Relaxed point defects in YTiSi (P4/nmm)

Each is one defect in a periodic cell, named by the atoms that it adds and removes. Nearby atoms may have rearranged, and its site needn't be the most stable one. Unless it was free, the lattice is the bulk crystal's, which may come from another functional.

One Y vacancy (Si16Ti16Y15, net moment 10.6 μB), relaxed in r2SCAN:
47
Lattice="0 -8.0417 7.6779 -8.0417 0 7.6779 -16.0835 -16.0835 15.3558" pbc="T T T"
Si -1.042 -1.042 1.805
Y -5.055 -5.055 4.985
Y -0.992 -5.04 5.012
Y -5.04 -0.992 5.012
Ti -5.011 -7.037 7.681
Ti -7.037 -5.011 7.681
Ti -3.021 -5.012 7.663
Ti -5.012 -3.021 7.663
Si -9.046 -9.046 9.477
Si -5.027 -9.046 9.477
Si -9.046 -5.027 9.477
Si -5.027 -5.027 9.477
Y -7.037 -7.037 10.381
Y -13.081 -13.081 12.69
Y -9.018 -13.097 12.663
Y -13.097 -9.018 12.663
Y -9.033 -9.033 12.69
Si -11.057 -11.057 13.51
Si -7.037 -11.067 13.532
Si -11.067 -7.037 13.532
Ti -11.052 -13.054 15.341
Ti -13.054 -11.052 15.341
Ti -9.061 -11.063 15.341
Ti -11.063 -9.061 15.341
Ti -13.036 -15.078 15.412
Ti -9.062 -15.078 15.359
Ti -15.078 -13.036 15.412
Ti -15.078 -9.062 15.359
Si -13.031 -17.125 17.161
Si -17.125 -13.031 17.161
Si -13.031 -13.031 17.161
Y -11.028 -15.078 18.004
Y -11.057 -11.057 18.026
Y -15.078 -11.028 18.004
Y -17.059 -17.059 20.341
Si -19.099 -19.099 21.188
Si -15.078 -19.09 21.21
Si -19.09 -15.078 21.21
Si -15.078 -15.078 21.309
Ti -17.103 -19.094 23.019
Ti -19.094 -17.103 23.019
Ti -17.12 -23.12 23.09
Ti -23.12 -17.12 23.09
Y -19.128 -23.12 25.682
Y -23.12 -19.128 25.682
Y -19.099 -19.099 25.704
Si -23.12 -23.12 29

One Ti vacancy (Si16Ti15Y16, net moment 8.3 μB), relaxed in r2SCAN:
47
Lattice="0 -8.0417 7.6779 -8.0417 0 7.6779 -16.0835 -16.0835 15.3558" pbc="T T T"
Si -0.981 -0.983 1.785
Y -5.026 -5.016 4.993
Y -1.029 -5.006 4.998
Y -5.026 -0.947 5.04
Ti -1.04 -7.037 7.642
Ti -5.026 -7.037 7.678
Ti -7.028 -5.035 7.678
Ti -3.024 -5.035 7.678
Si -9.071 -9.024 9.463
Si -5.026 -9.032 9.51
Si -9.071 -5.049 9.463
Si -5.026 -5.041 9.51
Y -7.047 -7.037 10.363
Y -13.068 -13.126 12.718
Y -9.023 -13.048 12.676
Y -13.068 -9.057 12.671
Y -9.071 -9.067 12.676
Si -11.072 -7.037 13.524
Si -11.08 -11.081 13.57
Si -7.014 -11.034 13.57
Ti -9.012 -15.078 15.32
Ti -15.047 -13.1 15.356
Ti -11.089 -13.1 15.356
Ti -9.047 -11.057 15.356
Ti -13.068 -11.023 15.392
Ti -15.069 -9.038 15.356
Ti -11.066 -9.038 15.356
Si -17.065 -13.09 17.141
Si -13.068 -17.171 17.187
Si -13.068 -12.986 17.187
Y -15.02 -15.078 17.993
Y -11.115 -15.078 17.993
Y -15.098 -11.033 18.035
Y -11.037 -11.033 18.035
Y -17.065 -17.109 20.354
Si -19.122 -19.075 21.248
Si -15.056 -19.123 21.248
Si -19.017 -15.078 21.203
Si -15.063 -15.078 21.202
Ti -17.089 -19.099 23.034
Ti -23.088 -17.057 23.034
Ti -19.131 -17.057 23.034
Ti -21.11 -19.134 23.07
Y -19.089 -23.12 25.719
Y -23.14 -19.123 25.713
Y -19.079 -19.123 25.713
Si -23.202 -23.12 28.881

One Si vacancy (Si15Ti16Y16, net moment 6.7 μB), relaxed in r2SCAN:
47
Lattice="0 -8.0417 7.6779 -8.0417 0 7.6779 -16.0835 -16.0835 15.3558" pbc="T T T"
Si -1.013 -1.013 1.789
Y -5.016 -5.016 4.998
Y -1.009 -5.022 5.004
Y -5.022 -1.009 5.004
Ti -5.035 -7.037 7.711
Ti -1.012 -7.037 7.671
Ti -7.037 -5.035 7.711
Ti -3.029 -5.025 7.677
Ti -5.025 -3.029 7.677
Ti -7.037 -1.012 7.671
Si -9.044 -9.044 9.505
Si -5.029 -9.044 9.505
Si -9.044 -5.029 9.505
Si -5.029 -5.029 9.505
Y -7.037 -7.037 10.352
Y -13.064 -13.064 12.682
Y -9.057 -13.057 12.676
Y -13.057 -9.057 12.676
Y -9.051 -9.051 12.682
Si -11.057 -11.057 13.543
Si -7.037 -11.089 13.544
Si -11.089 -7.037 13.544
Ti -13.061 -15.078 15.349
Ti -15.078 -13.061 15.349
Ti -9.038 -15.078 15.389
Ti -11.044 -13.067 15.354
Ti -9.048 -11.071 15.354
Ti -13.067 -11.044 15.354
Ti -15.078 -9.038 15.389
Ti -11.071 -9.048 15.354
Si -13.06 -17.097 17.144
Si -17.097 -13.06 17.144
Si -13.06 -13.06 17.144
Y -15.078 -15.078 17.978
Y -11.081 -15.078 18.042
Y -15.078 -11.081 18.042
Y -11.057 -11.057 18.033
Y -17.099 -17.099 20.354
Si -19.099 -19.099 21.221
Si -15.078 -19.068 21.222
Si -19.068 -15.078 21.222
Ti -17.09 -19.086 23.032
Ti -19.086 -17.09 23.032
Y -19.076 -23.12 25.72
Y -23.12 -19.076 25.72
Y -19.099 -19.099 25.711
Si -23.12 -23.12 28.896
